Relaxed structures: amorphous SiO2/HfO2 with an oxide layer of 50% Eu and 50% Sr

Each slab has the added oxide between SiO2 below and HfO2 above. Learned potentials melted, quenched and relaxed it. DFT then relaxed only its middle, for up to 12 steps.

A slab (Eu4Hf24O106Si24Sr4), relaxed in r2SCAN:
162
Lattice="10.5 0 0 0 10.5 0 0 0 29" pbc="T T F"
O 2.17 0.05 5.137
O 9.89 1.242 5.096
O 4.675 0.869 5.162
O 7.197 1.579 5.339
O 4.207 8.718 5.499
O 5.341 3.475 5.617
Si 0.76 0.581 5.79
Si 3.661 10.243 5.767
Si 5.706 1.906 5.882
O 4.379 6.017 5.876
O 2.787 3.875 5.979
Si 8.631 1.666 6.09
Si 4.265 4.461 6.331
Si 4.683 7.5 6.489
O 0.191 9.733 6.496
O 0.354 4.46 6.647
O 1.183 1.843 6.715
O 8.65 3.185 6.679
O 6.298 7.531 6.751
Si 1.56 3.396 6.926
O 8.454 5.859 7.054
O 8.646 0.603 7.332
Si 9.352 4.511 7.283
O 3.704 10.429 7.392
O 5.608 1.663 7.499
Si 7.62 7.162 7.638
O 8.622 8.437 7.635
Si 9.533 9.768 7.639
O 3.813 7.754 7.845
O 4.452 4.374 7.956
Si 4.726 0.668 8.422
O 2.054 3.38 8.472
O 2.454 5.944 8.824
O 9.582 4.357 8.879
Si 3.146 4.489 8.99
O 10.395 9.992 8.973
O 7.027 6.824 9.137
O 5.928 10.316 9.155
Si 3.031 7.454 9.269
O 2.41 9.006 9.281
O 3.661 0.984 9.63
O 4.431 7.139 10.165
O 8.439 9.951 10.241
Si 2.642 10.285 10.238
Si 9.54 4.995 10.348
O 9.979 6.579 10.312
Si 6.017 7.182 10.34
Si 6.866 9.999 10.417
O 3.527 4.207 10.532
Si 10.144 10.304 10.563
O 1.236 0.465 10.734
O 2.078 7.233 10.846
O 8.03 4.672 10.905
O 6.376 8.589 11.025
Si 0.551 7.416 11.23
O 10.467 8.915 11.507
O 3.497 9.712 11.498
O 6.676 0.533 11.699
O 9.561 0.947 11.748
O 10.422 4.516 11.691
O 6.172 6.247 11.686
O 5.399 3.116 11.945
Si 3.86 3.819 12.074
Si 7.402 5.375 12.217
Si 8.107 0.767 12.519
O 2.92 2.629 12.696
Sr 3.831 7.446 12.661
O 0.56 6.862 12.824
Eu 4.147 0.692 12.918
O 8.631 6.202 12.91
Si 10.156 5.502 13.047
O 3.829 5.017 13.143
O 7.803 2.235 13.156
Si 6.344 2.988 13.291
Sr 0.61 2.349 13.358
O 6.889 4.529 13.515
O 8.371 10.117 13.603
O 2.056 0.078 13.927
Eu 0.115 9.244 14.035
O 5.403 2.254 14.331
O 4.443 9.434 14.34
O 10.249 4.654 14.352
Sr 3.732 3.584 15.446
Sr 7.965 5.95 15.533
O 9.339 8.098 15.471
O 10.313 0.518 15.555
Hf 2.998 9.87 15.563
O 1.623 8.472 15.696
Eu 7.727 9.769 15.751
O 6.443 7.963 16.221
O 6.053 0.571 16.431
O 2.735 1.204 16.368
O 1.197 3.39 16.377
O 5.965 4.664 16.369
Hf 0.823 1.382 16.982
Eu 0.069 8.254 17.358
O 9.47 2.664 17.718
O 9.629 5.929 17.738
O 3.935 9.517 17.671
O 8.906 9.723 17.694
Hf 5.429 7.962 17.835
Hf 0.301 4.178 17.915
O 4.171 6.284 17.865
Hf 5.317 0.803 18.112
O 4.525 2.836 18.059
Hf 5.579 4.711 18.195
O 1.26 10.192 18.155
O 6.679 6.586 18.656
O 1.264 2.373 18.846
O 1.944 4.752 18.903
O 6.262 9.472 18.866
O 6.98 1.321 19.117
O 1.681 7.777 19.101
O 7.247 4.236 19.17
Hf 2.711 9.55 19.339
Hf 8.453 2.619 19.421
Hf 8.438 6.065 19.406
Hf 8.133 9.88 19.443
Hf 3.02 2.879 19.458
Hf 2.981 6.338 19.491
O 3.788 0.908 19.789
O 9.098 7.975 19.845
O 9.643 4.402 19.93
O 4.145 8.022 19.94
O 9.394 0.9 20.013
O 4.223 4.562 19.99
O 2.955 2.711 21.574
O 8.206 2.705 21.57
O 2.948 6.22 21.578
O 8.199 6.215 21.571
O 2.946 9.718 21.575
O 8.196 9.715 21.568
O 0.233 2.712 21.762
O 5.482 2.713 21.762
O 0.226 6.214 21.769
O 5.474 6.215 21.772
O 0.224 9.716 21.769
O 5.473 9.714 21.77
Hf 4.361 0.965 22.057
Hf 9.611 0.964 22.054
Hf 4.366 4.462 22.058
Hf 9.617 4.46 22.053
Hf 4.359 7.966 22.063
Hf 9.611 7.965 22.055
Hf 1.698 2.712 23.156
Hf 6.95 2.709 23.153
Hf 1.697 6.215 23.16
Hf 6.949 6.212 23.155
Hf 1.694 9.716 23.159
Hf 6.947 9.713 23.155
O 2.989 0.965 23.531
O 8.24 0.959 23.528
O 2.993 4.463 23.527
O 8.244 4.459 23.521
O 2.988 7.97 23.535
O 8.24 7.964 23.526
O 0.547 0.968 23.584
O 5.799 0.966 23.583
O 0.553 4.462 23.582
O 5.805 4.461 23.583
O 0.547 7.965 23.582
O 5.8 7.964 23.585

A slab (Eu4Hf24O106Si24Sr4), relaxed in r2SCAN:
162
Lattice="10.5 0 0 0 10.5 0 0 0 29" pbc="T T F"
O 2.688 8.373 5.101
O 5.634 8.903 5.141
O 8.114 7.74 5.198
O 8.917 5.226 5.433
O 0.233 7.231 5.423
O 9.83 2.774 5.646
O 7.098 3.295 5.85
O 2.514 5.866 5.771
Si 4.132 8.754 5.803
O 1.936 1.716 5.921
Si 9.237 6.753 5.861
Si 1.753 7.309 5.948
Si 7.04 8.724 5.945
O 4.581 2.198 6.111
Si 8.638 3.799 6.146
O 4.945 4.82 6.091
O 7.721 10.191 6.164
O 3.812 10.216 6.411
O 10.269 0.332 6.517
Si 0.407 1.832 6.473
Si 5.612 3.394 6.515
Si 3.354 1.25 6.622
Si 3.883 5.871 6.666
O 4.424 7.41 6.691
Si 8.854 0.055 7.277
O 9.16 6.843 7.484
O 6.888 8.104 7.467
O 1.863 7.658 7.568
O 8.757 3.938 7.773
O 0.353 2.418 8.011
O 8.46 1.379 8.127
O 5.71 3.415 8.119
O 3.043 1.366 8.191
O 3.432 5.638 8.221
Si 8.254 7.881 8.338
O 9.001 9.326 8.321
Si 9.342 2.672 8.605
Si 2.546 6.866 8.846
O 4.49 9.785 9.224
Si 3.54 0.566 9.52
Si 5.923 3.835 9.677
O 6.625 5.299 9.771
O 1.112 6.861 9.788
O 8.493 7.194 9.841
O 3.538 7.521 9.879
O 6.146 7.871 10.076
O 9.458 2.897 10.178
O 2.196 0.165 10.34
O 6.886 2.709 10.348
Si 4.698 8.546 10.263
O 4.517 3.917 10.531
O 4.426 1.418 10.571
Si 7.07 6.629 10.595
Si 10.429 7.251 10.862
Si 8.261 2.316 11.144
O 8.461 0.675 11.222
O 10.118 8.828 11.206
Si 4.024 2.692 11.506
Si 1.938 0.795 11.828
O 2.383 2.424 11.767
O 4.522 8.884 11.804
O 10.247 6.151 11.948
Si 9.569 10.203 12.028
O 0.374 0.695 12.139
O 7.226 6.499 12.141
O 8.332 3.042 12.554
O 2.831 0.04 12.924
O 4.747 2.766 12.911
Sr 0.552 4.017 13.103
Si 4.05 9.476 13.252
O 8.914 9.899 13.445
Eu 7.433 4.908 13.827
O 5.363 10.203 13.858
Sr 7.126 1.382 14.023
Sr 7.013 8.283 14.073
O 3.566 8.391 14.322
Si 4.548 3.214 14.583
O 3.58 4.506 14.621
O 10.445 2.475 14.704
O 6.099 6.224 14.754
O 6.139 3.464 14.86
O 9.11 5.201 15.222
O 4.135 1.876 15.351
Eu 4.183 6.516 15.613
Sr 10.042 10.37 15.872
O 8.464 8.243 16.035
O 8.177 1.722 16.115
Eu 4.404 10.348 16.138
O 0.768 8.196 16.248
O 5.649 8.382 16.206
Hf 9.753 3.309 16.272
Hf 9.891 6.781 16.512
O 0.598 4.955 16.675
O 2.634 10.302 17.451
O 0.183 2.122 17.586
O 2.958 6.85 17.627
Hf 7.056 8.578 17.558
O 6.055 10.482 17.578
Hf 7.326 1.495 17.947
O 4.353 4.987 17.939
O 8.415 6.546 17.94
O 8.42 3.417 17.989
O 8.483 10.188 17.967
Hf 1.874 8.483 18.128
O 2.574 3.129 18.172
Hf 1.959 5.027 18.168
Eu 6.682 4.939 18.348
O 0.431 7.033 18.446
O 5.81 2.678 18.554
Hf 1.746 1.287 18.674
O 5.939 7.327 18.717
O 0.627 9.883 18.835
O 0.277 4.731 19.413
Hf 4.204 3.363 19.559
Hf 4.281 6.59 19.57
Hf 9.615 3.163 19.665
Hf 9.462 6.512 19.691
Hf 9.455 10.298 19.718
O 8.173 1.473 19.908
O 2.892 8.169 19.891
O 8.615 8.413 20.03
O 0.264 1.533 20.064
O 3.103 1.606 20.081
O 8.284 4.909 20.127
O 2.845 5.057 20.057
O 5.446 4.952 20.159
O 4.15 3.21 21.735
O 9.401 3.203 21.737
O 4.156 6.703 21.735
O 9.405 6.705 21.735
O 4.155 10.201 21.738
O 9.404 10.202 21.737
O 1.625 3.204 21.932
O 6.875 3.204 21.931
O 1.631 6.706 21.927
O 6.88 6.705 21.934
O 1.628 10.204 21.933
O 6.878 10.203 21.929
Hf 2.741 1.454 22.221
Hf 7.992 1.454 22.221
Hf 2.744 4.955 22.219
Hf 7.992 4.954 22.221
Hf 2.748 8.455 22.221
Hf 7.997 8.454 22.222
Hf 0.155 3.203 23.321
Hf 5.405 3.204 23.319
Hf 0.162 6.704 23.316
Hf 5.409 6.704 23.321
Hf 0.159 10.202 23.321
Hf 5.412 10.202 23.319
O 1.305 1.453 23.748
O 4.115 1.46 23.69
O 6.555 1.452 23.744
O 9.364 1.455 23.694
O 1.306 4.955 23.742
O 4.112 4.957 23.695
O 6.554 4.953 23.745
O 9.365 4.957 23.692
O 1.312 8.453 23.744
O 4.12 8.453 23.695
O 6.561 8.455 23.746
O 9.371 8.455 23.695

A slab (Eu4Hf24O106Si24Sr4), relaxed in r2SCAN:
162
Lattice="10.5 0 0 0 10.5 0 0 0 29" pbc="T T F"
O 8.064 9.692 5.044
O 6.904 7.275 5.285
O 8.141 2.042 5.485
O 1.143 9.414 5.548
O 1.685 6.778 5.555
O 9.667 7.594 5.559
O 4.306 6.373 5.681
Si 8.178 8.204 5.749
O 1.596 1.596 5.862
O 2.412 4.269 5.923
Si 8.206 0.493 6.038
Si 0.683 7.931 6.082
O 10.346 3.455 6.237
Si 2.838 5.842 6.208
Si 5.647 7.048 6.337
Si 0.858 0.258 6.43
Si 1.409 3.101 6.495
O 9.749 0.4 6.553
Si 8.802 3.103 6.561
O 8.108 4.556 6.736
O 6.993 0.261 7.133
O 5.395 8.51 7.066
O 7.948 8.412 7.369
O 6.148 6.028 7.485
O 0.767 7.976 7.713
O 2.857 6.079 7.802
Si 6.639 9.309 7.802
O 8.52 2.298 7.958
O 1.36 10.481 7.953
O 1.627 2.932 8.082
Si 7.375 5.182 8.054
Si 0.899 9.18 8.804
O 6.852 3.969 8.988
O 8.461 5.971 8.962
Si 3.364 5.769 9.329
O 6.34 9.379 9.349
Si 7.761 2.629 9.363
O 3.407 4.137 9.52
O 9.924 9.434 9.451
Si 2.052 3.178 9.607
O 4.784 6.489 9.681
O 6.841 1.531 9.983
O 1.914 8.94 10.025
O 2.559 1.897 10.461
O 8.827 3.131 10.504
O 0.868 3.856 10.457
Si 8.418 6.128 10.57
O 2.409 6.18 10.616
O 8.638 7.647 10.936
Si 9.317 9.078 10.889
Si 6.372 9.693 10.939
O 6.926 5.753 11.121
Si 5.601 6.68 11.095
Sr 5.001 2.445 11.171
O 8.003 9.94 11.321
O 0.159 1.194 11.393
Si 10.011 3.835 11.364
O 9.594 5.426 11.392
O 5.974 8.175 11.532
Si 1.685 9.133 11.621
O 5.3 0.095 11.663
Si 1.643 1.501 11.85
O 0.09 8.884 11.939
Si 2.967 6.471 12.124
O 4.551 6.12 12.202
O 2.287 10.498 12.222
O 2.7 8.066 12.316
Sr 8.628 1.357 12.646
O 9.936 3.442 12.922
O 6.486 2.405 13.01
O 1.994 2.536 12.994
O 2.367 5.792 13.431
Sr 4.143 9.671 13.694
Sr 9.862 7.384 14.191
Si 6.076 1.534 14.27
O 9.263 10.174 14.391
O 6.508 10.418 14.385
O 4.509 1.555 14.571
Eu 0.694 3.23 14.783
O 1.207 8.612 14.756
Si 2.273 5.75 15.081
O 0.7 5.587 15.275
O 1.568 1.211 15.457
O 7.127 2.006 15.465
O 2.861 4.236 15.537
O 5.889 5.123 15.561
Hf 0.401 10.104 15.632
O 3.279 6.679 16.015
Hf 7.838 10.387 15.965
O 9.188 4.02 16.119
Hf 7.174 3.889 16.232
O 3.738 9.733 16.154
O 9.492 1.051 16.402
Eu 3.477 1.379 16.484
O 9.087 8.75 16.464
Hf 4.322 4.824 16.866
O 5.395 3.159 17.244
Hf 4.368 8.258 17.242
O 6.185 9.1 17.364
O 0.588 2.824 17.77
O 0.657 9.874 17.766
O 7.484 0.78 17.887
Hf 9.726 4.406 18.036
O 7.614 4.87 18.032
O 0.049 6.3 17.997
O 5.007 6.373 17.951
Hf 9.734 8.171 18.302
Hf 9.566 1.115 18.361
O 2.982 4.277 18.467
O 3.076 8.439 18.716
O 2.876 1.125 18.767
O 8.812 2.833 19.006
O 8.073 7.473 19.001
Eu 6.591 2.668 19.222
O 8.928 9.861 19.228
Hf 1.828 2.831 19.344
Eu 1.956 6.296 19.268
Hf 6.526 6.274 19.345
Hf 6.897 9.687 19.271
Hf 1.873 9.929 19.384
O 0.574 4.453 19.843
O 0.654 8.171 19.849
O 5.783 0.746 19.911
O 0.558 1.07 19.886
O 5.702 8.067 19.901
O 5.699 4.568 19.965
O 1.75 2.76 21.516
O 7.006 2.757 21.524
O 1.755 6.256 21.516
O 7.005 6.25 21.521
O 1.75 9.753 21.515
O 7 9.759 21.523
O 4.476 2.756 21.709
O 9.726 2.76 21.72
O 4.478 6.256 21.718
O 9.727 6.26 21.713
O 4.474 9.759 21.718
O 9.72 9.756 21.707
Hf 0.336 1.006 21.996
Hf 5.591 1.008 22.007
Hf 0.341 4.51 22.001
Hf 5.593 4.505 22.004
Hf 0.34 8.01 21.998
Hf 5.588 8.008 22.004
Hf 3.002 2.756 23.1
Hf 8.254 2.757 23.111
Hf 3.002 6.255 23.104
Hf 8.256 6.256 23.106
Hf 2.999 9.756 23.102
Hf 8.254 9.756 23.105
O 1.703 1.006 23.468
O 4.145 1.011 23.528
O 6.956 1.01 23.483
O 9.398 1.002 23.524
O 1.705 4.511 23.479
O 4.147 4.502 23.523
O 6.957 4.506 23.482
O 9.4 4.511 23.529
O 1.707 8.008 23.473
O 4.148 8.006 23.528
O 6.959 8.006 23.474
O 9.401 8.009 23.526

A slab (Eu4Hf24O106Si24Sr4), relaxed in r2SCAN:
162
Lattice="10.5 0 0 0 10.5 0 0 0 29" pbc="T T F"
O 3.106 8.949 5.104
O 0.48 10.253 5.133
O 5.95 8.423 5.255
O 4.925 0.256 5.584
O 8.492 9.428 5.691
O 8.967 1.576 5.833
Si 4.584 9.181 5.782
Si 1.683 9.349 5.827
O 7.892 6.78 5.93
Si 9.61 0.079 6.011
Si 7.364 8.308 6.099
O 0.907 7.991 6.22
O 6.48 2.259 6.347
O 8.209 4.13 6.523
O 10.202 5.732 6.642
Si 5.309 1.259 6.788
Si 8.014 2.541 6.755
Si 8.597 5.654 6.874
O 2.145 10.183 7.139
O 3.987 2.076 7.157
Si 0.682 6.831 7.298
O 4.511 8.769 7.376
O 10.131 0.107 7.569
O 2.105 6.207 7.67
O 7.072 8.589 7.682
Si 1.116 0.447 8.132
O 5.833 0.377 8.051
O 1.533 2.036 8.117
O 8.243 2.182 8.327
Si 5.747 9.278 8.321
Si 3.064 2.583 8.355
O 3.358 4.165 8.423
O 8.265 6.064 8.424
O 0.012 7.313 8.703
Si 2.675 5.5 8.99
Si 9.167 6.881 9.501
O 1.308 10.168 9.521
Si 8.959 2.548 9.684
O 9.973 3.744 9.695
O 1.348 4.988 9.703
O 3.455 1.938 9.833
O 5.849 9.001 9.928
O 8.314 8.108 10.092
O 9.659 1.158 10.164
O 3.446 6.264 10.246
Si 0.184 4.807 10.847
O 9.572 6.027 10.784
O 7.884 2.898 10.861
Si 7.155 8.842 10.916
Si 1.445 9.666 11.023
O 1.775 8.112 11.16
Si 3.101 1.663 11.406
O 7.819 10.216 11.442
Si 9.259 0.436 11.542
Si 2.495 6.72 11.609
O 2.609 0.086 11.698
O 0.046 9.979 11.868
O 1.356 5.586 11.982
O 1.969 2.57 12.074
O 10.064 3.948 12.215
O 4.486 1.778 12.301
Si 8.654 3.112 12.291
Sr 5.5 5.593 12.306
O 6.702 8.026 12.259
O 9.133 1.567 12.726
O 3.458 6.849 12.875
O 7.508 3.869 13.115
O 4.156 4.089 13.652
Si 4.372 2.48 13.774
Eu 1.612 4.113 13.831
Si 7.218 7.918 13.854
O 8.841 8.174 13.906
Sr 1.135 0.67 13.99
O 6.797 6.397 14.26
O 3.096 1.993 14.678
O 0.877 8.843 14.726
O 5.647 2.234 14.8
O 6.538 8.968 14.911
O 0.428 2.664 15.021
Hf 7.254 3.804 15.084
O 0.793 5.809 15.139
Si 9.828 8.701 15.106
Sr 2.712 7.268 15.293
O 8.109 2.08 15.508
O 8.936 4.5 15.758
O 9.284 10.105 15.755
Eu 6.827 0.433 16.107
O 9.599 7.799 16.497
Hf 9.797 2.551 16.595
Eu 4.06 3.082 16.582
O 6.054 4.412 16.556
O 3.081 5.019 16.572
Sr 6.513 7.035 16.644
Hf 10.193 5.782 16.709
O 4.331 7.392 17.475
O 0.183 1.008 17.617
O 0.279 4.029 17.593
O 5.006 1.221 17.702
Hf 9.728 9.621 17.895
O 7.983 0.125 18.015
O 8.151 5.713 17.97
O 1.3 6.441 17.999
O 8.182 2.837 18.053
Hf 3.37 5.853 18.341
Hf 6.714 4.174 18.544
O 4.605 3.946 18.657
O 1.13 9.392 18.712
O 6.74 8.046 18.9
O 2.323 2.496 19.051
O 9.601 8.029 19.178
Eu 4.744 8.892 19.399
Hf 1.164 0.873 19.481
Hf 0.837 3.991 19.516
Hf 8.152 1.468 19.575
Hf 4.632 1.833 19.591
Hf 8.061 6.83 19.622
Hf 1.054 7.494 19.691
O 2.995 7.606 19.688
O 10.117 2.498 19.853
O 6.475 2.682 19.887
O 9.734 0.067 20.017
O 3.118 0.22 20.034
O 2.495 5.102 20.047
O 6.13 0.226 20.085
O 6.565 5.444 20.06
O 10.046 5.532 20.081
O 1.108 1.43 21.683
O 4.609 1.429 21.687
O 8.109 1.431 21.686
O 1.11 6.682 21.692
O 4.609 6.678 21.689
O 8.113 6.682 21.689
O 1.113 4.154 21.881
O 4.611 4.151 21.883
O 8.112 4.154 21.886
O 1.112 9.402 21.884
O 4.612 9.401 21.881
O 8.111 9.402 21.883
Hf 2.863 0.015 22.166
Hf 6.363 0.017 22.17
Hf 9.861 0.017 22.168
Hf 2.862 5.268 22.172
Hf 6.362 5.266 22.171
Hf 9.862 5.269 22.174
Hf 1.112 2.679 23.269
Hf 4.611 2.679 23.273
Hf 8.112 2.679 23.272
Hf 1.111 7.931 23.277
Hf 4.611 7.93 23.273
Hf 8.111 7.931 23.274
O 2.861 1.383 23.637
O 6.362 1.383 23.644
O 9.861 1.384 23.639
O 2.863 6.634 23.645
O 6.362 6.634 23.642
O 9.86 6.636 23.648
O 2.861 3.825 23.697
O 6.36 3.825 23.698
O 9.864 3.824 23.696
O 2.863 9.076 23.697
O 6.36 9.076 23.697
O 9.861 9.078 23.696

A slab (Eu4Hf24O106Si24Sr4), relaxed in r2SCAN:
162
Lattice="10.5 0 0 0 10.5 0 0 0 29" pbc="T T F"
O 5.563 3.87 5.098
O 8.309 4.967 5.112
O 2.836 3.386 5.332
O 0.028 6.51 5.371
O 0.514 9.245 5.487
O 0.252 3.848 5.595
O 1.137 1.319 5.79
Si 7.028 4.199 5.8
Si 9.777 5.136 5.834
O 6.629 0.207 5.992
O 9.182 0.542 6.011
O 7.637 2.713 6.008
Si 4.324 3.213 5.974
O 4.456 1.588 6.103
Si 1.472 2.885 6.068
Si 0.607 7.782 6.202
O 4.326 9.26 6.151
Si 0.201 0.11 6.322
Si 5.103 0.162 6.544
Si 7.81 1.194 6.508
O 2.194 7.564 6.52
O 6.644 5.121 7.095
Si 3.623 8.075 7.09
O 4.559 6.758 7.304
O 4.365 4.037 7.396
O 9.522 5.233 7.421
O 10.154 7.907 7.525
O 1.792 2.909 7.66
Si 5.218 5.362 7.863
O 0.399 10.289 7.944
O 7.838 1.337 8.109
O 5.194 0.178 8.152
O 3.38 8.829 8.516
Si 10.381 8.952 8.757
Si 9.467 4.908 8.977
O 3.127 1.15 9.115
Si 1.885 2.196 9.141
O 9.41 3.281 9.147
Si 3.97 10.247 9.158
O 5.433 5.616 9.444
Si 8.223 2.169 9.487
O 8.997 9.227 9.537
O 0.208 5.768 9.585
O 8.103 5.337 9.711
O 0.766 1.224 9.811
O 0.931 8.299 9.779
O 6.996 7.632 10.114
O 1.889 3.442 10.201
O 6.942 2.689 10.282
Si 6.784 6.019 10.322
Si 0.457 6.988 10.645
O 4.403 9.855 10.644
O 8.921 1.291 10.752
Si 8.266 8.448 10.78
Si 10.48 1.069 11.196
O 9.444 7.358 11.292
Sr 4.11 7.485 11.422
Sr 6.071 0.778 11.523
Si 1.176 3.659 11.67
O 6.506 5.712 11.843
O 1.564 6.84 11.799
O 10.445 4.657 11.926
O 7.651 9.411 11.887
O 0.223 10.2 12.016
O 0.553 2.23 12.175
Sr 8.033 3.915 12.433
O 2.48 4.038 12.562
O 4.062 5.87 13.627
Eu 0.019 6.282 13.562
Si 0.205 9.825 13.624
O 10.008 8.38 13.801
O 4.975 0.956 13.909
Si 3.037 4.611 13.94
O 5.11 8.321 13.862
O 6.427 3.235 14.14
Sr 7.707 9.375 14.263
O 1.675 9.901 14.355
O 9.729 0.293 14.487
Si 5.159 2.389 14.649
O 9.137 4.721 14.555
O 3.838 3.415 14.682
Si 4.64 7.004 14.663
O 1.821 5.27 14.808
Eu 3.769 9.956 15.172
O 3.375 7.546 15.579
O 5.692 6.353 15.712
O 10.473 6.596 15.982
O 7.932 7.892 16.096
Hf 10.199 4.347 16.186
Eu 0.613 0.501 16.346
O 2.866 1.094 16.347
O 5.429 2.211 16.261
O 0.004 2.502 16.27
Eu 6.614 4.249 16.357
Hf 1.884 6.686 16.629
O 1.097 8.535 17.189
O 5.266 9.287 17.153
O 1.399 4.853 17.323
Hf 9.521 7.898 17.273
Hf 6.407 7.547 17.352
O 8.757 4.534 17.528
O 9.217 9.91 17.524
Hf 3.747 2.359 17.625
O 4.65 4.202 17.787
O 6.661 5.692 18.012
O 1.484 0.098 18.637
O 2.491 6.84 18.597
O 8.102 7.515 18.666
O 4.547 1.089 18.799
O 2.056 2.856 18.797
O 10.474 6.738 18.899
O 5.192 7.456 19.046
Hf 4.951 9.7 19.13
Hf 1.469 8.583 19.204
Hf 1.479 5.083 19.303
Hf 8.497 5.515 19.301
O 9.666 1.577 19.405
Hf 5.076 5.449 19.4
Hf 8.694 10.392 19.383
Hf 1.053 1.55 19.806
O 6.807 9.791 19.848
O 10.205 4.361 19.982
O 6.805 4.531 20.049
O 3.198 9.219 19.988
O 10.209 9.296 20.023
O 3.298 4.645 20.058
O 1.48 0.358 21.591
O 4.985 0.356 21.59
O 8.483 0.36 21.591
O 1.489 5.609 21.604
O 4.988 5.608 21.604
O 8.49 5.613 21.61
O 1.484 3.082 21.796
O 4.987 3.081 21.793
O 8.486 3.085 21.799
O 1.488 8.329 21.788
O 4.986 8.327 21.789
O 8.487 8.331 21.797
Hf 3.236 4.197 22.084
Hf 6.736 4.199 22.09
Hf 10.237 4.199 22.092
Hf 3.237 9.445 22.07
Hf 6.735 9.444 22.075
Hf 10.238 9.447 22.073
Hf 1.483 1.607 23.179
Hf 4.984 1.607 23.177
Hf 8.483 1.607 23.18
Hf 1.49 6.862 23.186
Hf 4.987 6.86 23.187
Hf 8.489 6.864 23.193
O 3.235 0.314 23.542
O 6.733 0.312 23.547
O 10.232 0.312 23.548
O 3.234 2.754 23.608
O 6.733 2.754 23.612
O 10.234 2.753 23.613
O 3.24 5.565 23.559
O 6.737 5.565 23.564
O 10.244 5.566 23.567
O 3.238 8.01 23.607
O 6.735 8.008 23.608
O 10.241 8.01 23.606

A slab (Eu4Hf24O106Si24Sr4), relaxed in r2SCAN:
162
Lattice="10.5 0 0 0 10.5 0 0 0 29" pbc="T T F"
O 8.124 0.929 5.22
O 9.106 3.44 5.42
O 7.974 6.078 5.364
O 7.489 8.835 5.437
O 5.513 0.102 5.533
O 0.269 1.223 5.492
Si 9.298 1.867 5.858
Si 7.098 10.354 5.882
O 2.879 0.58 6.032
O 4.642 2.486 6.125
Si 8.251 4.642 6.142
Si 7.268 7.373 6.117
O 5.643 7.14 6.157
O 6.774 4.021 6.342
O 1.047 9.253 6.296
Si 1.318 0.357 6.412
Si 4.408 0.924 6.416
O 4.247 4.987 6.379
O 2.831 7.26 6.476
Si 5.257 3.793 6.811
Si 4.265 6.544 6.799
Si 1.547 7.996 7.203
O 7.22 0.104 7.493
O 9.171 1.807 7.478
O 9.016 5.047 7.532
O 0.276 7.023 7.485
O 8.074 7.434 7.551
O 1.049 0.831 7.949
O 4.71 0.629 8.006
Si 9.333 6.546 8.105
O 5.75 8.758 8.31
O 5.366 3.629 8.424
O 4.401 6.579 8.421
Si 6.03 10.327 8.547
Si 10.263 1.562 8.63
O 2.059 8.61 8.61
O 2.837 3.448 8.983
O 0.222 3.011 9.178
Si 5.202 7.629 9.361
Si 4.35 3.58 9.636
O 9.134 6.46 9.714
O 9.477 0.763 9.79
O 8.52 8.854 9.931
O 6.712 0.215 9.976
Si 1.544 3.376 9.993
O 6.478 7.108 10.204
Si 2.435 8.519 10.181
O 4.035 8.218 10.365
O 4.795 2.271 10.5
Si 8.277 10.367 10.457
Si 8.079 7.41 10.563
O 4.493 4.843 10.666
O 1.278 4.759 10.789
O 2.066 9.952 10.817
O 1.847 2.141 10.989
O 1.522 7.428 11.027
Si 2.112 0.759 11.767
Si 1.496 5.978 11.832
O 8.46 10.404 12.035
Si 4.703 2.066 12.088
O 8.26 7.389 12.138
Si 4.283 4.945 12.297
O 3.623 0.856 12.417
O 2.928 5.804 12.54
O 3.973 3.391 12.73
O 1.038 0.595 12.918
Sr 10.172 8.765 12.945
O 5.93 1.723 13.027
O 0.458 6.048 13.079
O 5.345 5.572 13.277
Sr 8.238 1.487 13.709
Sr 6.37 7.768 13.746
O 10.139 2.723 14.816
O 10.05 10.271 14.847
Hf 0.964 1.209 14.899
Eu 4.514 1.242 14.877
O 6.267 9.985 15.02
Hf 0.6 5.773 15.097
O 4.126 7.621 15.17
O 2.616 2.372 15.254
O 2.686 10.258 15.252
O 1.188 7.547 15.459
Eu 4.581 5.399 15.589
O 6.732 6.071 15.56
O 8.691 7.804 15.643
O 5.244 3.156 15.941
O 2.132 4.874 15.862
O 9.35 5.338 16.132
O 8.03 1.064 16.204
Hf 2.835 8.601 16.206
Si 8.107 6.433 16.282
Si 6.748 0.101 16.413
Eu 9.604 9.489 16.739
O 0.754 1.492 16.94
Eu 9.272 2.903 16.934
O 5.466 0.904 16.993
Hf 2.309 3.075 17.059
O 1.129 9.071 17.635
O 7.262 9.552 17.626
O 4.463 6.583 17.684
O 4.195 9.165 17.821
Hf 5.537 2.837 17.919
O 7.303 3.844 17.871
O 3.927 4.133 17.872
O 7.597 6.679 17.878
O 0.659 3.841 17.959
Hf 5.828 7.903 18.293
O 3.261 1.645 18.399
O 8.951 1.394 18.764
O 10.197 6.78 18.776
Hf 4.179 0.084 19.255
Sr 0.815 1.31 19.431
O 5.978 1.33 19.367
Hf 0.63 5.186 19.441
Hf 7.425 5.205 19.374
Hf 3.971 5.524 19.397
Hf 0.835 8.28 19.369
Hf 7.656 0.189 19.48
O 2.206 6.699 19.454
O 5.723 4.13 19.841
O 5.85 6.618 19.776
O 9.477 9.373 19.842
O 9.274 4.383 19.925
O 5.873 9.316 19.861
O 2.386 4.184 19.989
O 2.408 9.627 19.952
O 0.614 0.175 21.546
O 4.114 0.182 21.542
O 7.614 0.182 21.544
O 0.618 5.425 21.549
O 4.115 5.433 21.547
O 7.614 5.434 21.55
O 0.616 2.899 21.74
O 4.115 2.907 21.743
O 7.618 2.908 21.738
O 0.615 8.149 21.731
O 4.116 8.155 21.745
O 7.614 8.156 21.743
Hf 2.365 4.02 22.032
Hf 5.866 4.024 22.028
Hf 9.368 4.022 22.031
Hf 2.364 9.269 22.024
Hf 5.864 9.272 22.03
Hf 9.365 9.271 22.025
Hf 0.614 1.431 23.131
Hf 4.114 1.434 23.128
Hf 7.615 1.438 23.127
Hf 0.615 6.686 23.129
Hf 4.114 6.684 23.134
Hf 7.614 6.688 23.134
O 2.363 0.139 23.496
O 5.862 0.144 23.499
O 9.364 0.141 23.498
O 2.367 5.392 23.504
O 5.863 5.393 23.502
O 9.365 5.394 23.503
O 2.363 2.581 23.56
O 5.867 2.584 23.552
O 9.365 2.583 23.557
O 2.36 7.834 23.555
O 5.865 7.835 23.561
O 9.368 7.836 23.554
